Relaxed structures: P21/m V2O5(001) on Pmn21 Ag3PS4(110)

3 cells of V2O5(001) on 1 of Ag3PS4(110), with [100] along [001]; the film is strained by +3.9% and −4.2% in the plane and +0.8% along its normal. The learned potential PET-MAD placed the film on the substrate, for up to three pairs of terminations. DFT then relaxed up to 6 Å on each side of the interface, with the rest of the substrate held and the rest of the film rigid, and the same atoms of each slab alone.

The interface (30 Ag, 90 O, 10 P, 40 S and 36 V atoms), relaxed in r2SCAN+rVV10:
206
Lattice="6.4887 0 0 0 10.2028 0 0 0 60.48" pbc="T T F"
S 2.796 2.796 6.777
S 5.881 5.704 7.281
Ag 0.504 3.482 7.375
Ag 3.563 4.923 7.784
S 2.809 9.901 7.805
S 5.54 1.504 8.093
P 3.485 1.573 8.266
Ag 0.564 9.786 8.788
P 0.024 6.141 9.174
S 2.07 6.284 9.233
S 5.683 7.964 9.673
Ag 3.175 8.554 9.834
S 2.875 2.144 10.183
Ag 0.364 2.407 10.159
S 5.83 4.733 10.525
Ag 3.256 4.637 10.808
Ag 6.468 8.892 11.87
Ag 3.581 0.639 12.232
S 2.545 8.57 12.226
S 6.021 1.161 12.276
Ag 0.337 5.295 12.723
S 2.776 5.39 13.238
P 3.411 7.319 13.605
S 5.451 7.331 13.592
P 0.167 1.714 14.16
S 2.207 1.702 14.173
S 6.021 3.643 14.527
Ag 3.581 3.738 15.042
S 5.789 0.463 15.539
S 2.776 7.871 15.489
Ag 0.337 8.394 15.533
Ag 3.223 0.141 15.895
Ag 6.468 4.287 16.948
S 2.545 3.965 17.303
Ag 3.581 6.236 17.309
S 6.021 6.759 17.353
Ag 0.337 0.69 17.8
S 2.776 0.785 18.315
P 3.411 2.714 18.682
S 5.451 2.725 18.669
P 0.167 7.311 19.237
S 2.207 7.3 19.25
S 6.021 9.24 19.604
Ag 3.581 9.335 20.12
S 2.776 3.266 20.566
Ag 0.337 3.789 20.61
S 5.789 6.06 20.617
Ag 3.223 5.738 20.972
Ag 6.468 9.884 22.025
Ag 3.581 1.631 22.386
S 6.021 2.154 22.43
S 2.545 9.562 22.38
Ag 0.337 6.287 22.877
S 2.776 6.382 23.393
S 5.451 8.323 23.746
P 3.411 8.311 23.759
P 0.167 2.706 24.315
S 2.207 2.694 24.328
S 6.021 4.635 24.681
Ag 3.581 4.73 25.197
S 2.776 8.864 25.643
S 5.789 1.455 25.694
Ag 0.337 9.386 25.688
Ag 3.235 1.129 26.053
Ag 6.202 5.485 27.14
S 2.334 5.012 27.316
Ag 3.502 7.218 27.563
S 5.914 7.957 27.644
Ag 0.098 1.577 28.066
S 2.606 1.761 28.409
P 3.132 3.728 28.742
S 5.197 3.702 28.687
S 2.172 8.594 29.427
P 0.097 8.507 29.564
S 5.994 0.189 30.059
Ag 0.163 5.089 30.137
Ag 3.496 0.335 30.485
Ag 3.409 6.698 30.493
S 2.443 4.267 30.561
S 5.907 7.252 31.005
O 3.751 1.895 32.432
O 3.716 8.904 32.475
O 3.922 5.558 32.578
O 1.54 2.029 33.828
O 1.552 5.46 33.816
O 1.52 8.856 33.855
V 3.359 2.021 33.965
V 3.331 8.86 34.013
V 3.364 5.459 34.057
O 5.439 2.052 34.594
O 3.481 3.726 34.632
O 5.421 8.84 34.622
O 3.479 0.346 34.69
O 5.449 5.448 34.68
O 3.471 7.168 34.715
V 0.448 2.047 35.207
V 0.476 5.45 35.225
V 0.427 8.85 35.234
O 0.782 0.35 35.74
O 0.822 3.744 35.728
O 0.814 7.152 35.746
O 2.712 2.041 36.248
O 2.728 5.438 36.229
O 2.712 8.858 36.276
V 3.062 0.349 36.82
V 3.054 3.733 36.803
V 3.062 7.151 36.806
O 0.031 2.058 37.334
O 0.04 5.45 37.34
O 0.034 8.854 37.341
O 4.585 0.346 37.373
O 4.578 3.738 37.358
O 4.582 7.138 37.365
V 0.122 0.367 38.034
V 0.117 3.762 38.032
V 0.124 7.162 38.034
O 1.963 0.354 38.165
O 1.969 3.745 38.151
O 1.967 7.129 38.155
O 6.238 0.398 39.551
O 3.805 1.95 39.552
O 6.238 3.799 39.551
O 3.805 5.351 39.552
O 6.238 7.2 39.551
O 3.805 8.752 39.552
O 1.589 2.031 40.928
O 1.589 5.432 40.928
O 1.589 8.833 40.928
V 3.406 2.017 41.075
V 3.406 5.418 41.075
V 3.406 8.819 41.075
O 5.483 2.111 41.719
O 5.483 5.512 41.719
O 5.483 8.913 41.719
O 3.53 0.336 41.76
O 3.53 3.736 41.76
O 3.53 7.137 41.76
V 0.492 2.014 42.306
V 0.492 5.414 42.306
V 0.492 8.815 42.306
O 0.839 0.314 42.838
O 0.839 3.715 42.838
O 0.839 7.116 42.838
O 2.745 2.037 43.316
O 2.745 5.438 43.316
O 2.745 8.839 43.316
V 3.096 0.338 43.848
V 3.096 3.739 43.848
V 3.096 7.14 43.848
O 4.59 0.235 44.438
O 0.058 2.014 44.398
O 4.59 3.636 44.438
O 0.058 5.414 44.398
O 4.59 7.037 44.438
O 0.058 8.815 44.398
V 0.19 0.332 45.082
V 0.19 3.733 45.082
V 0.19 7.134 45.082
O 2.004 0.321 45.231
O 2.004 3.721 45.231
O 2.004 7.122 45.231
O 6.277 0.398 46.605
O 3.844 1.95 46.606
O 6.277 3.799 46.605
O 3.844 5.351 46.606
O 6.277 7.2 46.605
O 3.844 8.752 46.606
O 1.628 2.031 47.982
O 1.628 5.432 47.982
O 1.628 8.833 47.982
V 3.436 1.998 48.117
V 3.436 5.399 48.117
V 3.436 8.8 48.117
O 3.58 0.311 48.802
O 5.523 2.027 48.812
O 3.58 3.712 48.802
O 5.523 5.428 48.812
O 3.58 7.113 48.802
O 5.523 8.829 48.812
V 0.541 2.024 49.366
V 0.541 5.425 49.366
V 0.541 8.826 49.366
O 0.902 0.323 49.88
O 0.902 3.724 49.88
O 0.902 7.125 49.88
O 2.848 2.018 50.411
O 2.848 5.419 50.411
O 2.848 8.82 50.411
V 3.196 0.318 50.943
V 3.196 3.719 50.943
V 3.196 7.119 50.943
O 4.694 0.319 51.537
O 0.159 2.022 51.487
O 4.694 3.72 51.537
O 0.159 5.423 51.487
O 4.694 7.121 51.537
O 0.159 8.824 51.487
V 0.29 0.322 52.179
V 0.29 3.723 52.179
V 0.29 7.124 52.179
O 2.115 0.319 52.313
O 2.115 3.72 52.313
O 2.115 7.121 52.313
O 6.373 0.324 53.681
O 6.373 3.725 53.681
O 6.373 7.126 53.681

The strained slab of P21/m V2O5(001) alone (90 O and 36 V atoms), relaxed in r2SCAN+rVV10:
126
Lattice="6.4887 0 0 0 10.2028 0 0 0 34.56" pbc="T T F"
O 3.787 2.046 6.682
O 3.787 5.448 6.682
O 3.787 8.848 6.682
O 1.531 2.049 8.041
O 1.531 5.45 8.042
O 1.531 8.851 8.042
V 3.37 2.047 8.183
V 3.37 5.448 8.183
V 3.37 8.849 8.183
O 5.442 2.049 8.835
O 5.441 5.45 8.836
O 5.441 8.851 8.836
O 3.49 0.346 8.868
O 3.49 3.747 8.868
O 3.489 7.148 8.868
V 0.462 2.05 9.415
V 0.462 5.451 9.415
V 0.462 8.852 9.415
O 0.803 0.35 9.958
O 0.803 3.751 9.958
O 0.804 7.152 9.958
O 2.731 2.046 10.458
O 2.731 5.447 10.458
O 2.731 8.848 10.458
V 3.091 0.344 10.994
V 3.091 3.745 10.994
V 3.091 7.146 10.994
O 4.605 0.342 11.552
O 0.055 2.054 11.56
O 4.605 3.743 11.551
O 0.055 5.455 11.56
O 4.605 7.144 11.552
O 0.055 8.856 11.56
V 0.183 0.363 12.241
V 0.183 3.764 12.241
V 0.183 7.165 12.241
O 2.011 0.343 12.367
O 2.011 3.744 12.367
O 2.011 7.144 12.367
O 6.295 0.396 13.759
O 3.862 1.948 13.76
O 6.295 3.797 13.759
O 3.862 5.349 13.76
O 6.295 7.198 13.759
O 3.862 8.749 13.76
O 1.646 2.029 15.136
O 1.646 5.429 15.136
O 1.646 8.831 15.136
V 3.463 2.015 15.283
V 3.463 5.416 15.283
V 3.463 8.817 15.283
O 5.54 2.109 15.927
O 5.54 5.51 15.927
O 5.54 8.911 15.927
O 3.587 0.333 15.968
O 3.587 3.734 15.968
O 3.587 7.135 15.968
V 0.549 2.011 16.514
V 0.549 5.412 16.514
V 0.549 8.813 16.514
O 0.896 0.312 17.046
O 0.896 3.713 17.046
O 0.896 7.114 17.046
O 2.802 2.035 17.524
O 2.802 5.436 17.524
O 2.802 8.837 17.524
V 3.153 0.336 18.055
V 3.153 3.737 18.055
V 3.153 7.138 18.055
O 4.647 0.233 18.646
O 0.115 2.011 18.605
O 4.647 3.634 18.646
O 0.115 5.412 18.605
O 4.647 7.035 18.646
O 0.115 8.813 18.605
V 0.247 0.33 19.29
V 0.247 3.731 19.29
V 0.247 7.132 19.29
O 2.061 0.319 19.439
O 2.061 3.719 19.439
O 2.061 7.12 19.439
O 6.334 0.396 20.813
O 3.901 1.948 20.814
O 6.334 3.797 20.813
O 3.901 5.349 20.814
O 6.334 7.198 20.813
O 3.901 8.749 20.814
O 1.685 2.029 22.19
O 1.685 5.429 22.19
O 1.685 8.831 22.19
V 3.493 1.996 22.325
V 3.493 5.397 22.325
V 3.493 8.798 22.325
O 3.637 0.309 23.009
O 5.58 2.025 23.02
O 3.637 3.71 23.009
O 5.58 5.426 23.02
O 3.637 7.111 23.009
O 5.58 8.826 23.02
V 0.598 2.022 23.574
V 0.598 5.423 23.574
V 0.598 8.824 23.574
O 0.959 0.321 24.088
O 0.959 3.722 24.088
O 0.959 7.122 24.088
O 2.905 2.016 24.619
O 2.905 5.417 24.619
O 2.905 8.818 24.619
V 3.253 0.315 25.151
V 3.253 3.716 25.151
V 3.253 7.117 25.151
O 4.751 0.317 25.745
O 0.216 2.02 25.695
O 4.751 3.718 25.745
O 0.216 5.421 25.695
O 4.751 7.119 25.745
O 0.216 8.822 25.695
V 0.347 0.32 26.387
V 0.347 3.721 26.387
V 0.347 7.122 26.387
O 2.172 0.317 26.521
O 2.172 3.718 26.521
O 2.172 7.119 26.521
O 6.431 0.322 27.889
O 6.431 3.723 27.889
O 6.431 7.124 27.889
